Relaxed structures from a DFT study of the C40 VSi2(0001) / 7 atomic planes of Ta-terminated rock-salt TaN(111) / C40 VSi2(0001) junction

They can include metastable forms and reference structures, such as a clean host or a free molecule. Learned potentials proposed many of the starting structures, and made any amorphous part.

The stack (21 N, 60 Si, 28 Ta and 30 V atoms), relaxed in r2SCAN under constraints:
139
Lattice="7.9723 0 0 -3.9861 6.9042 0 0 0 43" pbc="T T F"
Si 4.633 1.12 6.5
Si -0.647 1.181 6.5
V 1.993 1.151 6.5
Si 0.647 3.422 6.5
V -1.993 3.452 6.5
Si 3.339 3.482 6.5
Si 4.633 5.723 6.5
Si -0.647 5.784 6.5
V 1.993 5.754 6.5
Si 3.339 1.12 8.598
Si 0.647 1.181 8.598
V 5.979 1.151 8.598
Si -0.647 3.422 8.598
V 1.993 3.452 8.598
Si 4.633 3.482 8.598
Si 3.339 5.723 8.598
V -1.993 5.754 8.598
Si 0.647 5.784 8.598
Si 2.692 0.007 10.697
Si 5.287 0 10.71
Si -1.292 2.29 10.682
Si 1.314 2.274 10.673
V 3.989 2.303 10.71
V -0.004 4.609 10.687
Si 2.687 4.605 10.71
Si 5.27 4.621 10.678
V 3.985 6.901 10.69
Si 0.751 3.442 12.705
V 5.943 3.449 12.713
Si 4.618 1.087 12.84
Si -0.612 1.192 12.783
V 2.006 1.152 12.818
Si 3.376 3.491 12.85
Si 4.628 5.74 12.806
Si -0.673 5.783 12.792
V 1.986 5.77 12.833
Si -0.648 3.453 14.59
V 6.109 1.11 14.862
Si 4.814 3.26 14.95
V 1.968 3.566 14.907
V -2.041 5.638 14.876
Si 3.24 1.151 15.034
Si 0.73 1.369 14.974
Si 0.52 5.7 14.998
Si 3.305 5.764 14.999
Ta -0.667 3.468 17.05
Ta 4.465 4.537 17.091
Ta -0.119 0.438 17.175
Ta 5.022 1.56 17.164
Ta 2.105 2.391 17.232
Ta 1.666 5.415 17.232
Ta -1.141 6.428 17.202
N 3.895 2.89 18.373
N 6.773 1.86 18.471
N 1.011 3.782 18.454
N -1.782 4.712 18.492
N 1.569 0.72 18.634
N 3.286 5.735 18.646
N 0.465 6.704 18.599
Ta 6.074 0.315 19.84
Ta 3.339 1.29 19.85
Ta 0.505 2.263 19.899
Ta 5.534 3.014 19.892
Ta 2.745 3.913 19.864
Ta -0.105 4.918 19.917
Ta -2.961 5.885 19.887
N -0.087 0.457 20.977
N 1.678 5.438 21.008
N -1.237 6.442 21.003
N -0.832 3.301 21.328
N 4.364 4.336 21.279
N 4.914 1.406 21.361
N 2.101 2.343 21.364
Ta 0.928 3.855 22.423
Ta 1.472 0.568 22.481
Ta 6.725 1.546 22.519
Ta -1.862 4.835 22.478
Ta 3.242 5.81 22.474
Ta 0.363 6.492 22.453
Ta 3.787 2.751 22.6
N 5.563 3.026 23.725
N 3.251 1.067 23.764
N 0.362 2.07 23.767
N 2.598 4.088 23.806
N 6.008 0.005 23.917
N -0.197 4.979 23.933
N -3.011 5.9 23.934
Ta 1.987 2.368 25.111
Ta 4.329 4.249 25.142
Ta -0.165 0.317 25.168
Ta 4.961 1.418 25.203
Ta -0.856 3.342 25.227
Ta -1.262 6.384 25.206
Ta 1.491 5.297 25.308
Si 1.47 0.782 27.326
Si 4.107 0.513 27.414
Si 5.452 3.008 27.362
Si 0.428 3.058 27.382
Si 4.054 5.417 27.368
V 6.709 0.713 27.499
V 2.922 3.096 27.47
V -1.118 5.2 27.477
Si 1.538 5.319 27.768
Si 3.498 1.801 29.512
V 0.856 1.856 29.535
Si 6.185 1.923 29.545
V 4.851 4.188 29.542
Si -1.799 6.502 29.527
Si -0.473 4.133 29.572
V 0.836 6.509 29.646
Si 3.489 6.46 29.573
Si 2.256 4.13 29.66
Si 2.206 1.84 31.654
Si -0.483 1.895 31.656
V 4.845 1.865 31.652
Si -1.786 4.142 31.655
V 0.853 4.167 31.676
Si 3.537 4.196 31.687
Si 2.21 6.443 31.683
V -3.128 6.474 31.666
Si -0.518 6.5 31.68
Si 1.556 0.719 33.764
Si 4.144 0.719 33.764
V 6.836 0.719 33.764
Si 0.157 3.02 33.764
V 2.85 3.02 33.764
Si 5.542 3.02 33.764
V -1.136 5.321 33.764
Si 1.556 5.321 33.764
Si 4.144 5.321 33.764
Si 3.497 1.839 35.862
V 0.857 1.869 35.862
Si 6.189 1.9 35.862
Si -0.489 4.141 35.862
Si 2.203 4.201 35.862
V 4.843 4.171 35.862
Si 3.497 6.442 35.862
Si -1.783 6.502 35.862
V 0.857 6.472 35.862

The stack (21 N, 60 Si, 28 Ta and 30 V atoms), relaxed in r2SCAN under constraints:
139
Lattice="7.9723 0 0 -3.9861 6.9042 0 0 0 43" pbc="T T F"
Si 4.633 1.12 6.5
Si -0.647 1.181 6.5
V 1.993 1.151 6.5
Si 0.647 3.422 6.5
V -1.993 3.452 6.5
Si 3.339 3.482 6.5
Si 4.633 5.723 6.5
Si -0.647 5.784 6.5
V 1.993 5.754 6.5
Si 3.339 1.12 8.598
Si 0.647 1.181 8.598
V 5.979 1.151 8.598
Si -0.647 3.422 8.598
V 1.993 3.452 8.598
Si 4.633 3.482 8.598
Si 3.339 5.723 8.598
V -1.993 5.754 8.598
Si 0.647 5.784 8.598
V 0.002 0.002 10.693
Si 2.682 0.001 10.708
Si -1.285 2.281 10.683
Si 1.303 2.3 10.708
V 3.989 2.295 10.688
V -0.004 4.602 10.708
Si 2.676 4.625 10.675
Si 5.278 4.615 10.686
Si 1.295 6.902 10.697
V -1.959 3.456 12.722
Si 3.26 3.47 12.713
V 1.992 1.144 12.83
Si 4.657 1.122 12.796
Si -0.633 1.168 12.815
Si 0.617 3.415 12.834
Si 4.609 5.719 12.794
Si -0.63 5.814 12.835
V 1.984 5.755 12.812
Si 4.642 3.442 14.619
V 6.026 1.215 14.869
V 2.021 3.344 14.869
Si -0.776 3.624 14.939
Si 3.238 5.57 14.945
V -2.085 5.79 14.869
Si 0.695 1.134 15.018
Si 3.442 1.168 15.005
Si 0.706 5.74 15.043
Ta -0.448 2.392 17.125
Ta 4.572 3.351 17.082
Ta 5.117 0.433 17.211
Ta 1.781 4.453 17.231
Ta -1.036 5.314 17.198
Ta 4.072 6.442 17.155
Ta 2.303 1.4 17.274
N -1.701 3.719 18.427
N 6.809 0.78 18.452
N 3.499 4.734 18.454
N 4.109 1.841 18.563
N 1.266 2.758 18.625
N -2.231 6.595 18.595
N 0.679 5.653 18.67
Ta 3.498 0.153 19.693
Ta 0.488 1.053 19.9
Ta 5.906 2.181 19.913
Ta -0.034 3.918 19.866
Ta 5.076 4.961 19.927
Ta 2.503 6.071 19.908
Ta 3.059 3.171 19.952
N 5.17 0.446 21.04
N 2.353 1.39 21.001
N -1.046 5.427 21.018
N 1.7 4.404 21.061
N -0.387 2.34 21.398
N 4.799 3.31 21.396
N 4.229 6.333 21.366
Ta 6.841 0.633 22.48
Ta 4.042 1.61 22.506
Ta 1.476 2.717 22.479
Ta -1.41 3.843 22.516
Ta 3.47 4.599 22.454
Ta 0.67 5.688 22.474
Ta -1.943 6.712 22.53
N 0.658 1.046 23.743
N 5.875 2.072 23.728
N -2.67 4.992 23.767
N 3.043 3.06 23.914
N 0.267 4.009 23.89
N 2.459 5.928 23.889
N 3.705 0.115 24.006
Ta 2.386 1.421 25.134
Ta 4.775 3.311 25.138
Ta -0.429 2.364 25.211
Ta -0.866 5.379 25.207
Ta 4.265 6.243 25.173
Ta 5.429 0.436 25.262
Ta 1.904 4.342 25.322
Si -2.094 6.727 27.339
Si 0.84 2.106 27.384
Si 5.89 2.059 27.367
Si 4.459 4.455 27.379
Si 0.521 6.452 27.426
V 3.344 2.13 27.457
V -0.689 4.228 27.507
V 3.134 6.649 27.5
Si 1.946 4.354 27.783
V 1.277 0.897 29.546
Si 3.922 0.85 29.524
V 5.275 3.235 29.545
Si -1.382 5.544 29.536
Si 6.603 0.961 29.554
Si -0.048 3.172 29.59
Si 3.909 5.507 29.58
Si 2.681 3.161 29.665
V 1.251 5.55 29.655
Si -0.063 0.937 31.665
Si 2.628 0.882 31.662
V 5.267 0.907 31.665
Si -1.367 3.184 31.666
V 1.277 3.21 31.686
Si 3.957 3.238 31.696
V -2.709 5.516 31.672
Si -0.098 5.543 31.69
Si 2.63 5.485 31.692
Si 0.579 2.062 33.774
V 3.271 2.062 33.774
Si 5.963 2.062 33.774
V -0.715 4.364 33.774
Si 1.977 4.364 33.774
Si 4.565 4.364 33.774
Si -2.009 6.665 33.774
Si 0.579 6.665 33.774
V 3.271 6.665 33.774
V 1.278 0.911 35.871
Si 3.918 0.881 35.871
Si 6.61 0.942 35.871
Si -0.068 3.183 35.871
Si 2.624 3.243 35.871
V 5.264 3.213 35.871
Si -1.362 5.544 35.871
V 1.278 5.514 35.871
Si 3.918 5.484 35.871

The stack (21 N, 60 Si, 28 Ta and 30 V atoms), relaxed in r2SCAN under constraints:
139
Lattice="7.9723 0 0 -3.9861 6.9042 0 0 0 43" pbc="T T F"
Si 4.633 1.12 6.5
Si -0.647 1.181 6.5
V 1.993 1.151 6.5
Si 0.647 3.422 6.5
V -1.993 3.452 6.5
Si 3.339 3.482 6.5
Si 4.633 5.723 6.5
Si -0.647 5.784 6.5
V 1.993 5.754 6.5
Si 3.339 1.12 8.598
Si 0.647 1.181 8.598
V 5.979 1.151 8.598
Si -0.647 3.422 8.598
V 1.993 3.452 8.598
Si 4.633 3.482 8.598
Si 3.339 5.723 8.598
V -1.993 5.754 8.598
Si 0.647 5.784 8.598
V -0.003 0.006 10.687
Si 5.272 0.018 10.682
Si -1.294 2.303 10.697
Si 1.304 2.301 10.709
V 3.987 2.299 10.694
V 0.002 4.605 10.707
Si 2.693 4.592 10.685
Si 5.298 4.581 10.676
Si -1.301 6.903 10.711
Si -3.261 5.74 12.714
V 1.957 5.748 12.723
Si 4.622 1.129 12.813
Si -0.667 1.177 12.795
V 1.995 1.164 12.832
Si 0.628 3.394 12.831
V -1.978 3.451 12.811
Si 3.365 3.488 12.789
Si -0.618 5.791 12.847
Si 3.334 5.754 14.621
V 5.924 1.098 14.872
V 2.089 3.412 14.856
Si 4.723 3.608 14.921
V -2.046 5.858 14.887
Si 3.311 1.147 15.018
Si 0.532 1.157 14.997
Si -0.713 3.464 15.05
Si 0.807 5.586 14.957
Ta 3.926 2.722 17.141
Ta 3.281 5.85 17.079
Ta 1.661 0.851 17.247
Ta 6.815 1.845 17.236
Ta 1.029 3.868 17.188
Ta -1.8 4.719 17.229
Ta 0.461 6.799 17.163
N 4.404 4.499 18.35
N 2.173 2.582 18.447
N -1.202 6.423 18.544
N -0.024 0.463 18.555
N 5.104 1.45 18.622
N 1.618 5.428 18.591
N -0.622 3.423 18.683
Ta 6.335 0.07 19.891
Ta 3.235 1.287 19.895
Ta 0.641 2.075 19.923
Ta 5.505 3.235 19.861
Ta 2.924 4.045 19.85
Ta -0.227 5.114 19.926
Ta -2.87 5.957 19.919
N 6.723 1.84 21.008
N 1.103 3.855 21.048
N 0.521 6.799 20.989
N 1.659 0.63 21.315
N 3.368 5.661 21.292
N 3.954 2.695 21.359
N -1.788 4.634 21.391
Ta 2.084 2.412 22.448
Ta -0.176 0.51 22.486
Ta 5.19 1.272 22.504
Ta -0.49 3.249 22.473
Ta 1.539 5.432 22.485
Ta -1.023 6.312 22.497
Ta 4.444 4.357 22.598
N -2.881 6.034 23.726
N 3.331 1.059 23.78
N 5.613 3.032 23.775
N 2.734 4.007 23.853
N -0.023 4.909 23.883
N 6.334 0.001 23.951
N 0.538 2.033 23.954
Ta -1.761 4.692 25.133
Ta 0.601 6.602 25.13
Ta 1.625 0.658 25.222
Ta 6.734 1.772 25.187
Ta 3.871 2.598 25.194
Ta 1.117 3.668 25.317
Ta 3.479 5.597 25.258
Si 5.11 1.266 27.341
Si 2.499 1.527 27.431
Si -1.435 3.545 27.381
Si -2.843 5.932 27.372
Si 2.172 5.894 27.388
V -0.119 1.336 27.491
V 3.718 3.754 27.501
V -0.324 5.855 27.484
Si 1.074 3.63 27.78
Si 3.094 0.242 29.528
Si 4.406 2.444 29.538
Si 0.407 0.125 29.553
V 5.735 0.186 29.553
Si -0.882 2.483 29.585
V -2.245 4.755 29.55
Si 3.076 4.815 29.589
V 1.774 2.44 29.659
Si 0.347 4.819 29.671
Si 7.075 0.147 31.667
V 1.745 0.177 31.665
Si 4.385 0.201 31.667
Si 3.125 2.445 31.693
Si 0.396 2.503 31.695
V 5.736 2.47 31.678
Si -0.932 4.75 31.699
V 1.751 4.778 31.688
Si 4.392 4.803 31.669
V -0.245 1.323 33.776
Si 2.447 1.323 33.776
Si 5.035 1.323 33.776
Si -1.539 3.624 33.776
Si 1.049 3.624 33.776
V 3.741 3.624 33.776
Si -2.937 5.926 33.776
V -0.245 5.926 33.776
Si 2.447 5.926 33.776
Si 0.402 0.142 35.874
Si 3.094 0.202 35.874
V 5.734 0.172 35.874
Si 4.388 2.443 35.874
Si -0.892 2.504 35.874
V 1.748 2.474 35.874
Si 0.402 4.745 35.874
V -2.238 4.775 35.874
Si 3.094 4.805 35.874

The stack (21 N, 60 Si, 28 Ta and 30 V atoms, net moment 11.8 μB), relaxed in r2SCAN under constraints:
139
Lattice="7.9723 0 0 -3.9861 6.9042 0 0 0 43" pbc="T T F"
Si 4.633 1.12 6.5
Si -0.647 1.181 6.5
V 1.993 1.151 6.5
Si 0.647 3.422 6.5
V -1.993 3.452 6.5
Si 3.339 3.482 6.5
Si 4.633 5.723 6.5
Si -0.647 5.784 6.5
V 1.993 5.754 6.5
Si 3.339 1.12 8.598
Si 0.647 1.181 8.598
V 5.979 1.151 8.598
Si -0.647 3.422 8.598
V 1.993 3.452 8.598
Si 4.633 3.482 8.598
Si 3.339 5.723 8.598
V -1.993 5.754 8.598
Si 0.647 5.784 8.598
Si 2.693 0.006 10.701
Si 5.285 0.003 10.714
Si -1.291 2.288 10.686
Si 1.312 2.276 10.677
V 3.989 2.304 10.709
V -0.004 4.61 10.686
Si 2.687 4.604 10.714
Si 5.267 4.624 10.683
V 3.985 6.902 10.689
Si 0.751 3.444 12.708
V 5.943 3.45 12.715
Si 4.618 1.089 12.844
Si -0.612 1.192 12.787
V 2.005 1.153 12.819
Si 4.627 5.742 12.81
Si -0.674 5.783 12.796
V 1.985 5.77 12.833
Si 3.375 3.492 12.854
Si -0.649 3.456 14.591
V 6.11 1.113 14.864
V 1.967 3.569 14.909
V -2.042 5.64 14.878
Si 3.238 1.152 15.034
Si 0.73 1.373 14.975
Si 4.815 3.262 14.951
Si 0.521 5.704 14.998
Si 3.303 5.767 15
Ta -0.67 3.47 17.051
Ta 4.463 4.541 17.089
Ta -0.121 0.442 17.175
Ta 5.021 1.562 17.164
Ta 2.103 2.395 17.232
Ta 1.664 5.418 17.233
Ta -1.142 6.432 17.203
N 3.893 2.892 18.372
N 6.77 1.862 18.474
N 1.008 3.785 18.453
N -1.783 4.714 18.493
N 1.566 0.723 18.634
N 3.284 5.74 18.645
N 0.465 6.708 18.601
Ta 6.072 0.318 19.846
Ta 3.335 1.294 19.85
Ta 0.506 2.267 19.9
Ta 5.529 3.015 19.893
Ta 2.744 3.917 19.863
Ta -0.105 4.922 19.917
Ta -2.964 5.885 19.886
N -0.085 0.461 20.975
N 1.678 5.44 21.009
N -1.24 6.445 21.002
N -0.836 3.308 21.323
N 4.36 4.336 21.283
N 4.906 1.414 21.365
N 2.105 2.351 21.367
Ta 0.923 3.86 22.421
Ta 1.471 0.574 22.479
Ta 6.723 1.553 22.512
Ta -1.866 4.841 22.477
Ta 3.241 5.817 22.472
Ta 0.36 6.497 22.45
Ta 3.785 2.759 22.62
N 5.566 3.031 23.727
N 3.248 1.069 23.766
N 0.359 2.075 23.765
N 2.591 4.099 23.807
N 6.006 0.014 23.914
N -0.199 4.986 23.932
N -3.013 5.907 23.934
Ta 1.986 2.375 25.111
Ta 4.328 4.255 25.14
Ta -0.166 0.324 25.168
Ta 4.96 1.424 25.204
Ta -0.856 3.349 25.228
Ta -1.264 6.39 25.206
Ta 1.489 5.305 25.307
Si 1.468 0.785 27.326
Si 4.107 0.514 27.413
Si 5.45 3.012 27.361
Si 0.425 3.058 27.383
Si 4.051 5.418 27.369
V 6.708 0.716 27.498
V 2.92 3.097 27.469
V -1.118 5.201 27.474
Si 1.537 5.32 27.767
Si 3.497 1.802 29.508
V 0.854 1.858 29.534
Si 6.182 1.925 29.542
V 4.849 4.19 29.541
Si -1.801 6.503 29.523
Si -0.474 4.135 29.568
V 0.834 6.511 29.644
Si 3.488 6.461 29.569
Si 2.255 4.13 29.656
Si 2.208 1.84 31.649
Si -0.487 1.896 31.652
V 4.844 1.865 31.653
Si -1.785 4.142 31.651
V 0.853 4.167 31.677
Si 3.534 4.197 31.683
Si 2.211 6.443 31.679
V -3.13 6.474 31.667
Si -0.522 6.501 31.675
Si 1.556 0.719 33.764
Si 4.144 0.719 33.764
V 6.836 0.719 33.764
Si 0.157 3.02 33.764
V 2.85 3.02 33.764
Si 5.542 3.02 33.764
V -1.136 5.321 33.764
Si 1.556 5.321 33.764
Si 4.144 5.321 33.764
Si 3.497 1.839 35.862
V 0.857 1.869 35.862
Si 6.189 1.9 35.862
Si -0.489 4.141 35.862
Si 2.203 4.201 35.862
V 4.843 4.171 35.862
Si 3.497 6.442 35.862
Si -1.783 6.502 35.862
V 0.857 6.472 35.862

One of the parted halves (21 N, 30 Si, 28 Ta and 15 V atoms), relaxed in r2SCAN with the first 18 atoms held:
94
Lattice="7.9723 0 0 -3.9861 6.9042 0 0 0 43" pbc="T T F"
Si 4.633 1.12 6.5
Si -0.647 1.181 6.5
V 1.993 1.151 6.5
Si 0.647 3.422 6.5
V -1.993 3.452 6.5
Si 3.339 3.482 6.5
Si 4.633 5.723 6.5
Si -0.647 5.784 6.5
V 1.993 5.754 6.5
Si 3.339 1.12 8.598
Si 0.647 1.181 8.598
V 5.979 1.151 8.598
Si -0.647 3.422 8.598
V 1.993 3.452 8.598
Si 4.633 3.482 8.598
Si 3.339 5.723 8.598
V -1.993 5.754 8.598
Si 0.647 5.784 8.598
Si 2.691 0.008 10.697
Si 5.285 0.002 10.71
Si -1.294 2.291 10.681
Si 1.313 2.276 10.673
V 3.987 2.305 10.71
V -0.006 4.611 10.686
Si 2.684 4.607 10.71
Si 5.268 4.623 10.679
V 3.984 6.903 10.69
Si 0.75 3.445 12.703
V 5.941 3.451 12.711
Si 4.619 1.09 12.841
Si -0.612 1.196 12.783
V 2.006 1.156 12.816
Si 3.375 3.494 12.849
Si 4.625 5.743 12.808
Si -0.674 5.786 12.792
V 1.985 5.774 12.833
Si -0.648 3.458 14.585
V 6.113 1.111 14.864
V 1.961 3.57 14.901
V -2.044 5.641 14.876
Si 3.238 1.154 15.034
Si 0.73 1.373 14.977
Si 4.821 3.262 14.951
Si 0.514 5.702 15.006
Si 3.301 5.768 15.002
Ta -0.677 3.459 17.046
Ta 4.465 4.54 17.088
Ta -0.127 0.448 17.176
Ta 5.014 1.555 17.162
Ta 2.095 2.398 17.223
Ta 1.665 5.412 17.24
Ta -1.141 6.436 17.201
N 3.886 2.891 18.362
N 6.762 1.863 18.484
N 0.999 3.793 18.457
N -1.776 4.725 18.474
N 1.568 0.718 18.622
N 3.29 5.754 18.644
N 0.474 6.715 18.606
Ta 3.328 1.306 19.843
Ta 6.088 0.321 19.884
Ta 0.53 2.254 19.885
Ta 5.515 3.065 19.891
Ta 2.762 3.937 19.864
Ta -0.122 4.945 19.924
Ta -2.953 5.868 19.915
N -0.07 0.479 20.975
N 1.672 5.441 21
N -1.227 6.471 21.015
N -0.811 3.306 21.307
N 4.899 1.449 21.368
N 2.158 2.377 21.387
N 4.32 4.295 21.354
Ta 0.941 3.852 22.404
Ta -1.872 4.829 22.439
Ta 3.237 5.832 22.449
Ta 0.377 6.519 22.44
Ta 1.482 0.6 22.473
Ta 6.722 1.576 22.507
Ta 3.809 2.707 22.765
N 0.439 2.09 23.742
N 3.209 0.968 23.808
N 5.607 3.072 23.777
N 2.632 4.106 23.802
N 6.005 0.036 23.884
N -0.219 4.974 23.877
N -3.057 5.921 23.897
Ta -0.188 0.4 25.106
Ta 4.931 1.386 25.108
Ta 2.063 2.367 25.091
Ta -0.775 3.341 25.156
Ta 4.357 4.324 25.151
Ta 1.499 5.303 25.182
Ta -1.314 6.319 25.169

One of the parted halves (21 N, 30 Si, 28 Ta and 15 V atoms, net moment 5.9 μB), relaxed in r2SCAN with the first 18 atoms held:
94
Lattice="7.9723 0 0 -3.9861 6.9042 0 0 0 43" pbc="T T F"
Si 4.633 1.12 6.5
Si -0.647 1.181 6.5
V 1.993 1.151 6.5
Si 0.647 3.422 6.5
V -1.993 3.452 6.5
Si 3.339 3.482 6.5
Si 4.633 5.723 6.5
Si -0.647 5.784 6.5
V 1.993 5.754 6.5
Si 3.339 1.12 8.598
Si 0.647 1.181 8.598
V 5.979 1.151 8.598
Si -0.647 3.422 8.598
V 1.993 3.452 8.598
Si 4.633 3.482 8.598
Si 3.339 5.723 8.598
V -1.993 5.754 8.598
Si 0.647 5.784 8.598
Si 2.694 0.005 10.702
Si 5.286 0.003 10.715
Si -1.29 2.288 10.686
Si 1.313 2.276 10.678
V 3.989 2.304 10.71
V -0.004 4.61 10.686
Si 2.687 4.604 10.715
Si 5.268 4.624 10.683
V 3.986 6.901 10.689
Si 0.755 3.445 12.708
V 5.945 3.451 12.714
Si 4.623 1.089 12.847
Si -0.608 1.194 12.788
V 2.009 1.155 12.819
Si 4.628 5.742 12.813
Si -0.671 5.784 12.797
V 1.988 5.773 12.835
Si 3.379 3.493 12.856
Si -0.645 3.456 14.589
V 6.116 1.112 14.868
V 1.966 3.569 14.905
V -2.041 5.641 14.879
Si 3.242 1.154 15.037
Si 0.736 1.372 14.981
Si 4.823 3.261 14.955
Si 0.519 5.699 15.009
Si 3.304 5.766 15.005
Ta -0.671 3.458 17.049
Ta 4.471 4.54 17.09
Ta -0.121 0.446 17.179
Ta 5.018 1.554 17.166
Ta 2.101 2.398 17.228
Ta 1.67 5.412 17.244
Ta -1.136 6.435 17.204
N 3.892 2.892 18.367
N 6.767 1.861 18.486
N 1.005 3.791 18.458
N -1.771 4.724 18.477
N 1.573 0.715 18.626
N 3.295 5.751 18.648
N 0.479 6.712 18.611
Ta 3.334 1.303 19.845
Ta 6.095 0.32 19.888
Ta 0.532 2.253 19.887
Ta 5.522 3.062 19.895
Ta 2.764 3.934 19.867
Ta -0.117 4.94 19.926
Ta -2.948 5.865 19.918
N -0.063 0.477 20.98
N 1.676 5.439 21.002
N -1.222 6.466 21.016
N -0.806 3.302 21.313
N 4.903 1.445 21.37
N 2.162 2.371 21.389
N 4.324 4.289 21.357
Ta 0.946 3.847 22.408
Ta -1.869 4.826 22.442
Ta 0.38 6.514 22.443
Ta 1.488 0.594 22.477
Ta 6.724 1.572 22.512
Ta 3.24 5.828 22.451
Ta 3.812 2.701 22.767
N 0.444 2.085 23.744
N 3.213 0.962 23.812
N 5.61 3.068 23.78
N 2.637 4.101 23.804
N 6.009 0.028 23.888
N -0.216 4.968 23.879
N -3.055 5.916 23.901
Ta -0.185 0.395 25.108
Ta 4.934 1.381 25.11
Ta 2.066 2.363 25.094
Ta -0.772 3.336 25.159
Ta 4.361 4.318 25.154
Ta 1.501 5.297 25.185
Ta -1.312 6.314 25.173

One of the parted halves (30 Si and 15 V atoms), relaxed in r2SCAN with the first 18 atoms held:
45
Lattice="7.9723 0 0 -3.9861 6.9042 0 0 0 43" pbc="T T F"
Si 1.556 0.719 33.764
Si 4.144 0.719 33.764
V 6.836 0.719 33.764
Si 0.157 3.02 33.764
V 2.85 3.02 33.764
Si 5.542 3.02 33.764
V -1.136 5.321 33.764
Si 1.556 5.321 33.764
Si 4.144 5.321 33.764
Si 3.497 1.839 35.862
V 0.857 1.869 35.862
Si 6.189 1.9 35.862
Si -0.489 4.141 35.862
Si 2.203 4.201 35.862
V 4.843 4.171 35.862
Si 3.497 6.442 35.862
Si -1.783 6.502 35.862
V 0.857 6.472 35.862
Si 4.228 0.691 27.413
Si 1.468 0.752 27.412
Si 0.25 2.995 27.414
Si 5.452 3.044 27.416
Si 4.227 5.288 27.413
Si 1.474 5.355 27.412
V 6.833 0.72 27.556
V 2.851 3.021 27.553
V -1.135 5.322 27.552
Si 3.497 1.831 29.554
V 0.856 1.869 29.595
Si 6.189 1.91 29.555
Si -0.489 4.132 29.553
Si 2.203 4.211 29.553
V 4.844 4.172 29.594
Si 3.498 6.433 29.553
Si -1.783 6.513 29.551
V 0.858 6.474 29.593
Si 2.208 1.846 31.669
Si -0.494 1.893 31.669
V 4.843 1.87 31.667
Si -1.778 4.147 31.668
V 0.857 4.171 31.667
Si 3.492 4.195 31.669
Si 2.208 6.449 31.668
V -3.129 6.472 31.667
Si -0.494 6.496 31.668

One of the parted halves (30 Si and 15 V atoms, net moment 11 μB), relaxed in r2SCAN with the first 18 atoms held:
45
Lattice="7.9723 0 0 -3.9861 6.9042 0 0 0 43" pbc="T T F"
Si 1.556 0.719 33.764
Si 4.144 0.719 33.764
V 6.836 0.719 33.764
Si 0.157 3.02 33.764
V 2.85 3.02 33.764
Si 5.542 3.02 33.764
V -1.136 5.321 33.764
Si 1.556 5.321 33.764
Si 4.144 5.321 33.764
Si 3.497 1.839 35.862
V 0.857 1.869 35.862
Si 6.189 1.9 35.862
Si -0.489 4.141 35.862
Si 2.203 4.201 35.862
V 4.843 4.171 35.862
Si 3.497 6.442 35.862
Si -1.783 6.502 35.862
V 0.857 6.472 35.862
Si 1.491 0.747 27.425
Si 4.208 0.69 27.425
Si 0.222 2.991 27.424
Si 5.478 3.048 27.425
Si 1.491 5.349 27.425
Si 4.208 5.293 27.425
V 6.836 0.718 27.506
V 2.85 3.02 27.506
V -1.137 5.321 27.506
Si 3.501 1.834 29.556
V 0.856 1.869 29.581
Si 6.184 1.904 29.556
Si -0.485 4.136 29.556
Si 2.198 4.205 29.556
V 4.843 4.171 29.581
Si 3.501 6.437 29.556
Si -1.788 6.507 29.556
V 0.856 6.472 29.582
Si 2.207 1.842 31.664
Si -0.493 1.896 31.665
V 4.843 1.869 31.666
Si -1.78 4.144 31.664
V 0.856 4.171 31.666
Si 3.493 4.198 31.665
Si 2.206 6.445 31.665
V -3.13 6.472 31.666
Si -0.493 6.499 31.665
